Relaxed structures: C2 Ni5Ge3(100) on Fm-3m YSe(100)

2 cells of Ni5Ge3(100) on 5 of YSe(100), with [011] along [01-3]; the film is strained by +2.1% and −3.6% in the plane and +0.8% along its normal. The learned potential PET-MAD placed the film on the substrate, for up to three pairs of terminations. DFT then relaxed up to 6 Å on each side of the interface, with the rest of the substrate held and the rest of the film rigid, and the same atoms of each slab alone.

The interface (36 Ge, 60 Ni, 25 Se and 25 Y atoms), relaxed in r2SCAN+rVV10:
146
Lattice="4.0599 8.1197 0 -8.1197 4.0599 0 0 0 40.32" pbc="T T F"
Se -2.03 2.028 6.666
Se -6.09 6.087 6.666
Se -2.03 6.088 6.666
Se 2.03 6.088 6.666
Se -2.03 10.147 6.666
Y -4.06 4.057 7.063
Y 0 4.057 7.063
Y -4.06 8.117 7.063
Y 0 8.117 7.063
Y -4.06 12.176 7.063
Y -2.03 2.024 9.64
Y -6.09 6.083 9.64
Y -2.03 6.083 9.64
Y 2.03 6.083 9.64
Y -2.03 10.143 9.64
Se -4.061 4.055 9.786
Se -0.001 4.055 9.786
Se -4.061 8.115 9.786
Se -0.001 8.115 9.786
Se -4.061 12.175 9.786
Y 0 0 12.577
Se -2.03 2.03 12.577
Y -4.06 4.06 12.577
Y 0 4.06 12.577
Se -6.09 6.09 12.577
Se -2.03 6.09 12.577
Se 2.03 6.09 12.577
Y -4.06 8.12 12.577
Y 0 8.12 12.577
Se -2.03 10.15 12.577
Y -6.108 6.104 15.45
Y 2.011 6.094 15.445
Y -2.051 10.177 15.427
Se -0.034 0.024 15.515
Y -2.083 2.041 15.532
Se -4.079 4.08 15.487
Se -0.029 4.061 15.531
Y -2.036 6.099 15.501
Se -4.066 8.132 15.484
Se -0.022 8.127 15.544
Se 2.012 6.06 18.242
Se -6.056 6.152 18.217
Se -2.079 10.163 18.205
Se -2.147 6.06 18.329
Se -2.171 2.135 18.441
Y -0.078 0.076 18.574
Y -0.053 8.076 18.642
Y -0.017 4.077 19.065
Y -3.978 8.283 19.304
Y -4.379 4.007 19.507
Ni -1.362 6.076 20.581
Ni -3.133 1.661 20.757
Ni -3.363 11.778 20.97
Ni -5.534 7.516 21.216
Ge 0.867 1.881 21.296
Ge 2.456 8.038 21.388
Ge -0.82 8.165 21.447
Ni -4.919 9.909 21.549
Ni -1.579 10.311 21.472
Ni -2.536 4.057 21.576
Ni 0.194 4.116 21.622
Ge -3.617 6.092 21.553
Ni 0.736 6.449 22.133
Ni -3.167 8.305 22.122
Ni -5.369 4.592 22.164
Ni -1.272 2.176 22.388
Ge -3.947 2.755 22.957
Ni -1.627 6.552 23.035
Ni 0.973 8.751 23.07
Ni -7.721 4.599 23.213
Ge 2.001 4.713 23.183
Ge -3.247 10.451 23.151
Ni -4.921 6.768 23.385
Ge -1.174 4.349 23.46
Ni 2.556 6.937 23.925
Ni -1.475 9.034 23.901
Ni 0.588 2.906 23.971
Ni -3.502 4.842 23.97
Ge -1.244 1.341 24.644
Ge -5.866 5.077 24.63
Ge 0.214 7.164 24.592
Ge -3.148 7.484 24.648
Ni 0.474 9.785 25.267
Ni -3.554 11.604 25.349
Ni -1.537 5.634 25.376
Ni -5.649 7.745 25.406
Ge -3.146 3.833 26.04
Ge 0.153 4.056 26.036
Ge -5.174 9.93 26.018
Ge -1.844 10.153 25.997
Ni 0.733 1.875 26.244
Ni -4.022 5.908 26.245
Ni 2.068 7.938 26.245
Ni -1.297 7.965 26.244
Ni -1.706 2.185 26.932
Ni -3.736 8.275 26.932
Ni -5.78 4.209 26.959
Ni 0.309 6.239 26.959
Ni -4.137 2.493 27.647
Ni -1.459 4.547 27.644
Ni 1.953 4.523 27.647
Ni -3.489 10.637 27.644
Ge -0.288 0.548 27.869
Ge -5.616 6.392 27.877
Ge -2.318 6.637 27.869
Ge 0.474 8.422 27.877
Ni 0.142 2.785 28.571
Ni -3.939 4.854 28.582
Ni 2.151 6.884 28.582
Ni -1.888 8.875 28.571
Ge -2.218 3.023 29.217
Ge -5.676 3.238 29.219
Ge 0.414 5.268 29.219
Ge -4.248 9.113 29.217
Ni -1.942 5.571 29.917
Ni -5.965 7.473 29.928
Ni 0.125 9.503 29.928
Ni -3.972 11.661 29.917
Ge 0.493 1.771 30.711
Ge -4.261 5.873 30.712
Ge -1.537 7.861 30.711
Ge 1.828 7.903 30.712
Ni -3.634 3.636 30.978
Ni -0.374 3.933 30.975
Ni 2.456 5.666 30.978
Ni -2.404 10.023 30.975
Ni -1.851 1.972 31.33
Ni -6.006 4.299 31.326
Ni 0.084 6.329 31.326
Ni -3.881 8.062 31.33
Ni -2.276 6.205 32.302
Ni -5.838 6.74 32.311
Ni 3.814 8.235 32.302
Ni 0.252 8.77 32.311
Ge -4.949 2.599 32.787
Ge -2.022 3.965 32.807
Ge 1.141 4.629 32.787
Ge -4.052 10.055 32.807
Ni -0.124 2.576 33.096
Ni -4.266 4.848 33.105
Ni 1.824 6.877 33.105
Ni -2.154 8.666 33.096
Ge -1.901 1.093 33.664
Ge -6.58 4.964 33.666
Ge -0.49 6.994 33.666
Ge -3.931 7.183 33.664

The strained slab of C2 Ni5Ge3(100) alone (36 Ge and 60 Ni atoms), relaxed in r2SCAN+rVV10:
96
Lattice="4.0599 8.1197 0 -8.1197 4.0599 0 0 0 25.6" pbc="T T F"
Ni -7.424 3.749 6.479
Ni -1.334 5.779 6.479
Ni -5.352 7.687 6.476
Ni 0.738 9.717 6.476
Ge -7.021 6.04 6.733
Ge -3.658 6.094 6.733
Ge -0.932 8.07 6.733
Ge 2.432 8.124 6.733
Ni -2.918 3.914 7
Ni 0.379 4.165 7
Ni -4.948 10.004 7
Ni -1.651 10.255 7
Ni -1.185 2.226 7.609
Ni -5.333 4.525 7.604
Ni 0.757 6.555 7.604
Ni -3.215 8.316 7.609
Ge -4.069 2.696 8.573
Ge -1.27 4.453 8.573
Ni -7.671 4.72 8.635
Ge 2.021 4.726 8.573
Ni -4.979 6.759 8.633
Ni -1.581 6.75 8.635
Ni 1.111 8.789 8.633
Ge -3.3 10.543 8.573
Ni 0.483 3.022 9.398
Ni -3.521 4.901 9.391
Ni 2.569 6.931 9.391
Ni -1.546 9.112 9.398
Ge -1.223 1.411 10.058
Ge -5.847 5.148 10.06
Ge 0.243 7.178 10.06
Ge -3.253 7.501 10.058
Ni -1.52 5.562 10.764
Ni -5.635 7.746 10.765
Ni 0.455 9.776 10.765
Ni -3.55 11.652 10.764
Ge -3.142 3.852 11.453
Ge 0.162 4.078 11.471
Ge -5.172 9.942 11.453
Ge -1.868 10.168 11.471
Ni 0.729 1.893 11.669
Ni -4.026 5.925 11.67
Ni -1.301 7.983 11.669
Ni 2.064 7.955 11.67
Ni -1.71 2.203 12.357
Ni -5.784 4.226 12.383
Ni 0.305 6.256 12.383
Ni -3.739 8.293 12.357
Ni -4.141 2.511 13.072
Ni 1.949 4.541 13.072
Ni -1.463 4.565 13.069
Ni -3.493 10.655 13.069
Ge -0.292 0.565 13.294
Ge -5.62 6.41 13.302
Ge -2.322 6.655 13.294
Ge 0.47 8.44 13.302
Ni 0.138 2.803 13.996
Ni -3.943 4.872 14.007
Ni 2.147 6.902 14.007
Ni -1.892 8.893 13.996
Ge -2.222 3.041 14.642
Ge -5.68 3.256 14.643
Ge 0.41 5.285 14.643
Ge -4.252 9.131 14.642
Ni -1.946 5.589 15.342
Ni -3.976 11.679 15.342
Ni -5.969 7.491 15.353
Ni 0.121 9.521 15.353
Ge 0.489 1.789 16.136
Ge -4.265 5.891 16.137
Ge -1.541 7.879 16.136
Ge 1.825 7.921 16.137
Ni -3.638 3.654 16.403
Ni -0.378 3.951 16.4
Ni 2.452 5.684 16.403
Ni -2.408 10.041 16.4
Ni -1.855 1.99 16.754
Ni -6.01 4.317 16.751
Ni 0.08 6.347 16.751
Ni -3.885 8.08 16.754
Ni -0.25 0.133 17.727
Ni -2.28 6.223 17.727
Ni -5.841 6.758 17.736
Ni 0.248 8.788 17.736
Ge -4.952 2.617 18.212
Ge -2.026 3.983 18.232
Ge 1.137 4.647 18.212
Ge -4.056 10.073 18.232
Ni -0.128 2.594 18.521
Ni -4.27 4.865 18.53
Ni 1.82 6.895 18.53
Ni -2.158 8.684 18.521
Ge -1.905 1.111 19.089
Ge -6.583 4.982 19.091
Ge -0.494 7.012 19.091
Ge -3.934 7.201 19.089

The interface (36 Ge, 60 Ni, 25 Se and 25 Y atoms), relaxed in r2SCAN+rVV10:
146
Lattice="4.0599 8.1197 0 -8.1197 4.0599 0 0 0 40.96" pbc="T T F"
Se -2.03 2.028 6.752
Se -6.09 6.087 6.752
Se -2.03 6.088 6.752
Se 2.03 6.088 6.752
Se -2.03 10.147 6.752
Y -4.06 4.057 7.15
Y 0 4.057 7.15
Y -4.06 8.117 7.15
Y 0 8.117 7.15
Y -4.06 12.176 7.15
Y -2.03 2.024 9.726
Y -6.09 6.083 9.726
Y -2.03 6.083 9.726
Y 2.03 6.083 9.726
Y -2.03 10.143 9.726
Se -4.061 4.055 9.872
Se -0.001 4.055 9.872
Se -4.061 8.115 9.872
Se -0.001 8.115 9.872
Se -4.061 12.175 9.872
Y 0 0 12.664
Se -2.03 2.03 12.664
Y -4.06 4.06 12.664
Y 0 4.06 12.664
Se -6.09 6.09 12.664
Se -2.03 6.09 12.664
Se 2.03 6.09 12.664
Y -4.06 8.12 12.664
Y 0 8.12 12.664
Se -2.03 10.15 12.664
Se -4.059 4.07 15.538
Y -6.08 6.093 15.541
Y -2.025 10.172 15.539
Se -0.014 0.013 15.594
Y -2.05 2.048 15.574
Se 0.002 4.066 15.61
Y -2.034 6.077 15.639
Y 2.024 6.097 15.551
Se -4.051 8.131 15.618
Se -0.011 8.123 15.624
Se -2.052 2.109 18.332
Se -5.978 6.067 18.287
Se -2.087 10.232 18.289
Se 2.014 6.103 18.37
Se -2.003 6.085 18.465
Y -0.075 0.105 18.738
Y 0.007 8.206 18.939
Y 0 4.141 19.133
Y -4.01 8.083 19.117
Y -4.904 3.965 20.258
Ni -1.95 5.818 20.938
Ge 0.54 2.132 20.958
Ge -1.786 8.392 21.06
Ni -7.787 3.929 21.388
Ni -5.841 7.845 21.449
Ni 0.192 9.721 21.532
Ge -2.333 3.444 21.627
Ge -4.455 9.755 21.605
Ge -3.955 6.49 21.95
Ge 2.106 8.304 21.941
Ni 0.058 7.215 21.974
Ni -0.202 4.194 22.084
Ni -2.268 10.253 22.327
Ni -5.938 5.451 22.376
Ni 1.668 5.618 23.032
Ni -4.447 3.533 23.089
Ni -0.186 1.555 23.213
Ni -2.146 7.548 23.234
Ni -2.561 5.078 23.338
Ni -2.538 2.071 23.599
Ni 3.502 7.158 23.565
Ni -4.549 8.223 23.598
Ge 1.402 3.244 23.756
Ge -0.467 5.912 23.826
Ge -0.631 9.267 23.809
Ge -6.57 3.946 23.954
Ni 1.122 7.672 24.462
Ni -0.793 3.596 24.59
Ni -4.834 5.647 24.553
Ni -2.83 9.666 24.639
Ge -3.348 3.876 25.23
Ge -1.148 1.258 25.316
Ge 2.646 5.886 25.276
Ge -3.193 7.382 25.336
Ni -1.591 5.617 25.867
Ni -5.679 7.606 25.913
Ni 0.442 9.639 25.931
Ni -3.619 11.674 25.959
Ge -6.106 5.244 26.631
Ge -0.016 7.274 26.631
Ge 0.226 3.967 26.654
Ge -1.804 10.057 26.654
Ni -1.869 3.116 26.866
Ni -3.91 5.791 26.867
Ni 2.18 7.821 26.867
Ni -3.899 9.205 26.866
Ni -0.159 1.35 27.554
Ni -4.214 3.365 27.581
Ni 1.875 5.395 27.581
Ni -2.189 7.44 27.554
Ni -6.573 3.651 28.27
Ni -0.483 5.681 28.27
Ni -6.536 7.025 28.266
Ni -0.447 9.055 28.266
Ge -2.319 1.502 28.491
Ge -2.566 4.806 28.499
Ge -4.349 7.592 28.491
Ge -4.596 10.896 28.499
Ni -0.741 3.167 29.239
Ni -4.792 5.235 29.249
Ni 1.298 7.265 29.249
Ni -2.771 9.257 29.239
Ge -7.256 5.454 29.811
Ge -1.166 7.484 29.811
Ge -5.002 2.89 29.851
Ge 1.087 4.92 29.851
Ni -1.589 5.192 30.514
Ni -3.619 11.281 30.514
Ni -5.572 7.195 30.615
Ni 0.518 9.225 30.615
Ge -1.802 2.861 31.304
Ge -3.832 8.951 31.304
Ge -3.783 5.587 31.386
Ge 2.307 7.617 31.386
Ni -5.927 4.523 31.594
Ni 0.162 6.553 31.594
Ni 0.279 3.773 31.666
Ni -1.751 9.863 31.666
Ni -0.132 1.176 31.912
Ni -2.162 7.266 31.912
Ni -3.912 3.227 32.094
Ni 2.178 5.257 32.094
Ni -2.464 1.341 32.876
Ni -1.979 4.8 32.918
Ni -4.494 7.431 32.876
Ni -4.009 10.89 32.918
Ge -6.502 6.4 33.131
Ge -0.412 8.43 33.131
Ni -4.542 5.069 33.616
Ni 1.547 7.099 33.616
Ni -0.578 2.8 33.735
Ge -5.864 3.108 33.654
Ge 0.226 5.138 33.654
Ni -2.608 8.89 33.735
Ge -0.781 0.492 34.231
Ge -2.811 6.582 34.231

The strained slab of C2 Ni5Ge3(100) alone (36 Ge and 60 Ni atoms), relaxed in r2SCAN+rVV10:
96
Lattice="4.0599 8.1197 0 -8.1197 4.0599 0 0 0 26.88" pbc="T T F"
Ge 0.491 2.216 6.751
Ge -1.539 8.306 6.75
Ni -7.802 3.968 7.322
Ni -1.712 5.998 7.322
Ge -2.491 3.7 7.436
Ni -5.89 7.832 7.398
Ge -4.521 9.79 7.437
Ni 0.2 9.862 7.398
Ge -3.926 6.51 7.784
Ge 2.164 8.54 7.784
Ni -0.267 4.036 8.108
Ni -5.929 5.491 8.148
Ni 0.161 7.521 8.148
Ni -2.297 10.126 8.108
Ni -4.474 3.59 8.875
Ni 1.616 5.62 8.875
Ni -0.149 1.557 9.066
Ni -2.179 7.647 9.067
Ni -2.515 2.198 9.441
Ni -2.653 5.159 9.416
Ni 3.437 7.189 9.416
Ni -4.545 8.287 9.441
Ge 1.451 3.215 9.641
Ge -0.579 9.305 9.641
Ge -6.592 3.907 9.679
Ge -0.502 5.937 9.679
Ni -4.913 5.604 10.434
Ni 1.177 7.634 10.434
Ni -0.759 3.594 10.484
Ni -2.789 9.684 10.484
Ge -1.154 1.273 11.167
Ge -3.416 3.857 11.15
Ge 2.674 5.886 11.15
Ge -3.184 7.363 11.167
Ni -1.56 5.62 11.768
Ni -5.648 7.615 11.769
Ni 0.442 9.645 11.769
Ni -3.59 11.71 11.768
Ge 0.24 3.978 12.526
Ge -6.092 5.255 12.503
Ge -0.002 7.285 12.503
Ge -1.79 10.068 12.526
Ni -1.855 3.127 12.738
Ni -3.896 5.802 12.739
Ni 2.194 7.832 12.739
Ni -3.885 9.217 12.738
Ni -0.144 1.362 13.426
Ni -2.174 7.451 13.426
Ni -4.2 3.376 13.452
Ni 1.89 5.406 13.452
Ni -6.558 3.662 14.141
Ni -0.469 5.692 14.141
Ni -6.522 7.036 14.137
Ni -0.432 9.066 14.137
Ge -2.305 1.513 14.362
Ge -2.552 4.817 14.37
Ge -4.335 7.603 14.362
Ge -4.582 10.907 14.37
Ni -0.727 3.178 15.111
Ni -4.778 5.246 15.12
Ni 1.312 7.276 15.12
Ni -2.757 9.268 15.111
Ge -4.988 2.901 15.723
Ge 1.102 4.931 15.723
Ge -7.241 5.466 15.682
Ge -1.152 7.496 15.682
Ni -1.575 5.203 16.385
Ni -3.605 11.293 16.385
Ni -5.558 7.207 16.486
Ni 0.532 9.237 16.486
Ge -1.788 2.872 17.176
Ge -3.818 8.962 17.176
Ge -3.769 5.598 17.257
Ge 2.321 7.628 17.257
Ni 0.293 3.784 17.538
Ni -5.913 4.535 17.465
Ni 0.177 6.564 17.465
Ni -1.737 9.874 17.538
Ni -0.118 1.187 17.784
Ni -2.148 7.277 17.784
Ni -3.897 3.239 17.965
Ni 2.192 5.269 17.965
Ni -2.45 1.352 18.747
Ni -4.48 7.442 18.747
Ni -1.965 4.812 18.79
Ni -3.995 10.902 18.79
Ge -6.488 6.411 19.002
Ge -0.398 8.441 19.002
Ge -5.85 3.119 19.525
Ni -4.528 5.081 19.488
Ge 0.24 5.149 19.525
Ni 1.562 7.111 19.488
Ni -0.564 2.811 19.606
Ni -2.594 8.901 19.606
Ge -0.767 0.504 20.102
Ge -2.797 6.593 20.102

The interface (36 Ge, 60 Ni, 25 Se and 25 Y atoms), relaxed in r2SCAN+rVV10:
146
Lattice="4.0599 8.1197 0 -8.1197 4.0599 0 0 0 40.32" pbc="T T F"
Se -2.03 2.028 6.671
Se -6.09 6.087 6.671
Se -2.03 6.088 6.671
Se 2.03 6.088 6.671
Se -2.03 10.147 6.671
Y -4.06 4.057 7.068
Y 0 4.057 7.068
Y -4.06 8.117 7.068
Y 0 8.117 7.068
Y -4.06 12.176 7.068
Y -2.03 2.024 9.645
Y -6.09 6.083 9.645
Y -2.03 6.083 9.645
Y 2.03 6.083 9.645
Y -2.03 10.143 9.645
Se -4.061 4.055 9.791
Se -0.001 4.055 9.791
Se -4.061 8.115 9.791
Se -0.001 8.115 9.791
Se -4.061 12.175 9.791
Y 0 0 12.582
Se -2.03 2.03 12.582
Y -4.06 4.06 12.582
Y 0 4.06 12.582
Se -6.09 6.09 12.582
Se -2.03 6.09 12.582
Se 2.03 6.09 12.582
Y -4.06 8.12 12.582
Y 0 8.12 12.582
Se -2.03 10.15 12.582
Y -2.021 2.031 15.473
Se -4.055 4.057 15.505
Se 0.004 4.054 15.521
Y -6.083 6.089 15.479
Y -2.025 6.088 15.463
Y 2.043 6.074 15.456
Se -4.05 8.113 15.494
Se 0.022 8.11 15.532
Y -2.013 10.136 15.471
Se -4.05 12.17 15.562
Se 2.047 5.974 18.24
Se -2.062 6.12 18.233
Se -2.037 2.08 18.284
Se -6.079 6.125 18.281
Se -1.957 10.065 18.256
Y 0.095 8.055 18.91
Y -4.044 12.129 18.904
Y -0.046 4.041 19.064
Y -4.047 8.19 19.239
Y -4.077 4.07 19.29
Ge -0.326 5.932 21.14
Ge 2.225 7.987 21.087
Ge -6.405 3.776 21.163
Ge -3.758 6.14 21.227
Ni -4.158 10.372 21.515
Ni -2.124 4.35 21.554
Ni -6.228 6.243 21.593
Ni -0.105 8.269 21.633
Ge -3.476 2.361 21.839
Ge -5.608 8.484 21.83
Ge -0.361 2.921 22.042
Ge -2.36 9.042 22.07
Ni -0.015 0.681 22.418
Ni -4.556 4.324 22.489
Ni 1.541 6.359 22.606
Ni -1.977 6.831 22.553
Ni -4.429 6.757 23.431
Ni 1.69 8.811 23.365
Ni -0.479 5 23.454
Ni -2.515 11.078 23.454
Ni -2.119 3.095 23.746
Ni -4.176 9.18 23.743
Ni 1.37 3.413 23.758
Ni -0.638 9.508 23.8
Ge -6.216 5.202 23.994
Ge -2.815 5.264 24.106
Ge -0.086 7.239 24.098
Ge 3.273 7.298 24.097
Ni -0.416 1.502 24.826
Ni -4.541 3.641 24.886
Ni 1.548 5.624 24.924
Ni -2.455 7.615 24.859
Ge -2.766 1.737 25.525
Ge -0.105 3.96 25.545
Ge -4.795 7.838 25.545
Ge -2.138 10.071 25.556
Ni -6.509 6.228 26.149
Ni -2.462 4.215 26.188
Ni -0.435 8.279 26.196
Ni -4.491 10.313 26.184
Ge -0.044 0.382 26.907
Ge -4.865 4.681 26.93
Ge -2.074 6.472 26.907
Ge 1.225 6.711 26.93
Ni -4.289 2.494 27.141
Ni -0.924 2.466 27.143
Ni 1.801 4.524 27.141
Ni -2.954 8.556 27.143
Ni -0.638 4.833 27.83
Ni -2.667 10.923 27.83
Ni -4.712 6.857 27.856
Ni 1.377 8.887 27.856
Ni -3.069 5.142 28.545
Ni -6.481 5.165 28.541
Ni -0.391 7.195 28.541
Ni 3.021 7.172 28.545
Ge -2.518 2.95 28.774
Ge 0.78 3.196 28.766
Ge -4.548 9.04 28.774
Ge -1.25 9.286 28.766
Ni -0.824 1.471 29.431
Ni -4.839 3.371 29.422
Ni 1.251 5.401 29.422
Ni -2.854 7.561 29.431
Ge -1.129 5.603 30.131
Ge -4.626 5.956 30.137
Ge 1.464 7.986 30.137
Ge -3.159 11.693 30.131
Ni -2.852 4.02 30.845
Ni -6.958 6.203 30.839
Ni -0.868 8.233 30.839
Ni -4.882 10.11 30.845
Ni -5.491 4.338 31.549
Ni 0.599 6.368 31.549
Ge -4.371 2.301 31.621
Ge -1.086 2.602 31.623
Ge 1.718 4.331 31.621
Ni -2.778 6.391 31.553
Ni 3.312 8.421 31.553
Ge -3.116 8.691 31.623
Ni -1.147 4.826 32.588
Ni -5.11 6.571 32.585
Ni 0.979 8.601 32.585
Ni -3.177 10.916 32.588
Ni -2.728 2.862 33.225
Ni 0.567 3.138 33.226
Ni -4.758 8.952 33.225
Ni -1.463 9.228 33.226
Ge -6.779 5.021 33.466
Ge -3.411 5.071 33.468
Ge -0.689 7.051 33.466
Ge 2.679 7.101 33.468
Ni -0.977 1.271 33.703
Ni -5.082 3.434 33.702
Ni 1.008 5.464 33.702
Ni -3.007 7.361 33.703

The strained slab of C2 Ni5Ge3(100) alone (36 Ge and 60 Ni atoms), relaxed in r2SCAN+rVV10:
96
Lattice="4.0599 8.1197 0 -8.1197 4.0599 0 0 0 25.6" pbc="T T F"
Ge -6.458 3.769 6.493
Ge -0.368 5.799 6.493
Ge -3.865 6.03 6.506
Ge 2.224 8.06 6.506
Ni -2.17 4.361 7.009
Ni -4.2 10.45 7.009
Ni -6.16 6.12 7.088
Ni -0.071 8.149 7.088
Ge -3.446 2.292 7.19
Ge -5.476 8.382 7.19
Ge -0.309 2.959 7.433
Ge -2.339 9.049 7.433
Ni -0.033 0.706 7.87
Ni -4.57 4.217 7.898
Ni 1.519 6.247 7.899
Ni -2.063 6.796 7.87
Ni -4.444 6.708 8.829
Ni 1.645 8.738 8.829
Ni -0.528 4.97 8.858
Ni -2.558 11.06 8.858
Ni -2.16 3.046 9.112
Ni -4.191 9.136 9.112
Ni 1.382 3.436 9.158
Ni -0.648 9.526 9.158
Ge -6.232 5.179 9.416
Ge -0.143 7.209 9.416
Ge -2.831 5.237 9.483
Ge 3.258 7.267 9.483
Ni -0.442 1.521 10.222
Ni -2.472 7.611 10.222
Ni -4.559 3.634 10.287
Ni 1.531 5.664 10.287
Ge -2.762 1.743 10.94
Ge -4.792 7.833 10.94
Ge -0.091 3.971 10.954
Ge -2.121 10.061 10.954
Ni -6.51 6.234 11.542
Ni -0.42 8.263 11.542
Ni -2.45 4.221 11.566
Ni -4.479 10.311 11.566
Ge -0.037 0.387 12.298
Ge -4.858 4.686 12.321
Ge -2.067 6.477 12.298
Ge 1.232 6.716 12.321
Ni -4.282 2.499 12.533
Ni -0.917 2.471 12.534
Ni 1.808 4.529 12.533
Ni -2.947 8.561 12.534
Ni -0.63 4.838 13.221
Ni -4.705 6.862 13.247
Ni 1.385 8.892 13.247
Ni -2.66 10.928 13.221
Ni -3.062 5.147 13.936
Ni -6.474 5.171 13.932
Ni -0.384 7.2 13.932
Ni 3.028 7.177 13.936
Ge -2.511 2.955 14.166
Ge 0.787 3.201 14.158
Ge -4.541 9.045 14.166
Ge -1.243 9.291 14.158
Ni -0.817 1.476 14.822
Ni -4.832 3.376 14.813
Ni 1.258 5.406 14.813
Ni -2.847 7.566 14.822
Ge -1.122 5.608 15.522
Ge -4.619 5.961 15.529
Ge 1.471 7.991 15.529
Ge -3.152 11.698 15.522
Ni -2.845 4.025 16.236
Ni -6.95 6.208 16.231
Ni -0.861 8.238 16.231
Ni -4.875 10.115 16.236
Ni -5.483 4.343 16.94
Ni -2.771 6.396 16.944
Ni 0.606 6.373 16.94
Ni 3.319 8.426 16.944
Ge -4.364 2.306 17.012
Ge -1.078 2.607 17.014
Ge 1.725 4.336 17.012
Ge -3.108 8.697 17.014
Ni -1.14 4.831 17.979
Ni -5.103 6.577 17.976
Ni 0.986 8.606 17.976
Ni -3.17 10.921 17.979
Ni -2.721 2.868 18.616
Ni 0.574 3.143 18.617
Ni -4.751 8.958 18.616
Ni -1.456 9.233 18.617
Ge -6.772 5.026 18.857
Ge -3.404 5.076 18.859
Ge -0.682 7.056 18.857
Ge 2.686 7.106 18.859
Ni -0.97 1.276 19.095
Ni -5.074 3.439 19.093
Ni 1.015 5.469 19.093
Ni -3 7.366 19.095
